Relaxed structures: Fm-3m RbBr(100) on P-3m1 Ge2As2Te5(0001)

3 cells of RbBr(100) on 5 of Ge2As2Te5(0001), with [001] along [1-100]; the film is strained by +3.9% and −0.1% in the plane and −0.1% along its normal. The learned potential PET-MAD placed the film on the substrate, for up to three pairs of terminations. DFT then relaxed up to 6 Å on each side of the interface, with the rest of the substrate held and the rest of the film rigid, and the same atoms of each slab alone.

The interface (20 As, 18 Br, 20 Ge, 18 Rb and 50 Te atoms), relaxed in r2SCAN+rVV10:
126
Lattice="0 7.1205 0 -10.2775 -3.5602 0 0 0 64.8" pbc="T T F"
Te -8.221 -2.373 6.83
Te -10.276 1.187 6.83
Te -6.165 1.187 6.83
Te -2.054 1.187 6.83
Te -4.11 4.747 6.83
As -8.221 0.002 8.395
As -4.11 0.002 8.395
As 0.001 0.002 8.395
As -6.166 3.562 8.395
As -2.055 3.562 8.395
Te -10.273 -1.186 10.221
Te -6.162 -1.185 10.221
Te -8.218 2.375 10.221
Te -4.107 2.375 10.221
Te -2.051 5.935 10.221
Ge -8.222 -2.373 11.919
Ge -6.167 1.187 11.919
Ge -2.055 1.187 11.919
Ge -4.111 4.747 11.919
Ge 0 4.747 11.919
Te -8.222 0 13.692
Te -4.111 0 13.692
Te 0 0 13.692
Te -6.167 3.56 13.692
Te -2.055 3.56 13.692
Ge -6.167 -1.187 15.466
Ge -8.222 2.373 15.466
Ge -4.111 2.373 15.466
Ge 0 2.373 15.466
Ge -2.055 5.934 15.466
Te -8.222 -2.373 17.167
Te -6.167 1.187 17.167
Te -2.055 1.187 17.167
Te -4.111 4.747 17.167
Te 0 4.747 17.167
As -8.222 0 19.033
As -4.111 0 19.033
As 0 0 19.033
As -6.167 3.56 19.033
As -2.055 3.56 19.033
Te -6.167 -1.187 20.567
Te -8.222 2.373 20.567
Te -4.111 2.373 20.567
Te 0 2.373 20.567
Te -2.055 5.934 20.567
Te -8.222 -2.373 23.703
Te -6.167 1.187 23.703
Te -2.055 1.187 23.703
Te -4.111 4.747 23.703
Te 0 4.747 23.703
As -8.222 0 25.237
As -4.111 0 25.237
As 0 0 25.237
As -6.167 3.56 25.237
As -2.055 3.56 25.237
Te -6.167 -1.187 27.103
Te -8.222 2.373 27.103
Te -4.111 2.373 27.103
Te 0 2.373 27.103
Te -2.055 5.934 27.103
Ge -8.222 -2.373 28.804
Ge -6.167 1.187 28.804
Ge -2.055 1.187 28.804
Ge -4.111 4.747 28.804
Ge 0 4.747 28.804
Te -8.222 0 30.578
Te -4.111 0 30.578
Te 0 0 30.578
Te -6.167 3.56 30.578
Te -2.055 3.56 30.578
Ge -6.167 -1.187 32.351
Ge -8.222 2.373 32.351
Ge -4.111 2.373 32.351
Ge 0 2.373 32.351
Ge -2.055 5.934 32.351
Te -8.216 -2.382 34.053
Te -10.27 1.193 34.068
Te -6.176 1.176 34.052
Te -2.059 1.192 34.08
Te -4.124 4.752 34.066
As -4.093 0.001 35.929
As -8.231 0.055 35.895
As -6.16 3.62 35.89
As -0.017 7.109 35.934
As -2.054 3.509 35.965
Te -6.165 -1.2 37.444
Te -8.225 2.362 37.448
Te -4.091 2.375 37.471
Te -0.021 2.374 37.471
Te -2.053 5.94 37.458
Br -8.988 -2.93 40.845
Br -5.573 0.636 40.841
Rb -9 0.609 40.859
Rb -2.142 0.653 40.861
Rb -5.564 4.163 40.86
Br -2.143 4.16 40.874
Rb -8.992 -2.943 44.248
Rb -5.566 0.615 44.247
Br -8.991 0.617 44.251
Br -2.141 0.617 44.252
Br -5.567 4.177 44.251
Rb -2.14 4.179 44.259
Br -8.996 -2.944 47.664
Rb -8.996 0.616 47.664
Br -5.57 0.616 47.664
Rb -2.144 0.616 47.664
Rb -5.57 4.176 47.664
Br -2.144 4.176 47.664
Rb -8.996 -2.944 51.089
Br -8.996 0.616 51.089
Rb -5.57 0.616 51.089
Br -2.144 0.616 51.089
Br -5.57 4.176 51.089
Rb -2.144 4.176 51.089
Br -9 -2.946 54.517
Rb -8.985 0.624 54.524
Br -5.575 0.614 54.517
Rb -2.133 0.624 54.524
Rb -5.559 4.185 54.524
Br -2.149 4.174 54.517
Rb -8.995 -2.945 57.931
Br -8.996 0.614 57.933
Rb -5.57 0.616 57.931
Br -2.144 0.614 57.933
Br -5.57 4.174 57.933
Rb -2.144 4.176 57.931

The strained slab of Fm-3m RbBr(100) alone (18 Br and 18 Rb atoms), relaxed in r2SCAN+rVV10:
36
Lattice="0 7.1205 0 -10.2775 -3.5602 0 0 0 30.24" pbc="T T F"
Br -8.988 -2.897 6.562
Rb -2.143 0.647 6.567
Rb -8.989 0.656 6.567
Br -5.568 0.653 6.562
Rb -5.562 4.212 6.563
Br -2.139 4.212 6.559
Rb -8.994 -2.936 9.966
Br -8.992 0.631 9.975
Rb -5.564 0.622 9.968
Br -2.14 0.64 9.979
Br -5.565 4.191 9.975
Rb -2.138 4.189 9.962
Br -9 -2.946 13.412
Rb -9 0.614 13.412
Br -5.574 0.614 13.412
Rb -2.148 0.614 13.412
Rb -5.574 4.174 13.412
Br -2.148 4.174 13.412
Rb -9 -2.946 16.837
Br -9 0.614 16.837
Rb -5.574 0.614 16.837
Br -2.148 0.614 16.837
Br -5.574 4.174 16.837
Rb -2.148 4.174 16.837
Br -9.004 -2.949 20.265
Rb -8.988 0.622 20.272
Br -5.578 0.612 20.265
Rb -2.137 0.622 20.272
Rb -5.563 4.182 20.272
Br -2.152 4.172 20.265
Rb -8.999 -2.947 23.679
Br -9 0.611 23.681
Rb -5.573 0.613 23.679
Br -2.148 0.611 23.681
Br -5.574 4.172 23.681
Rb -2.148 4.173 23.679
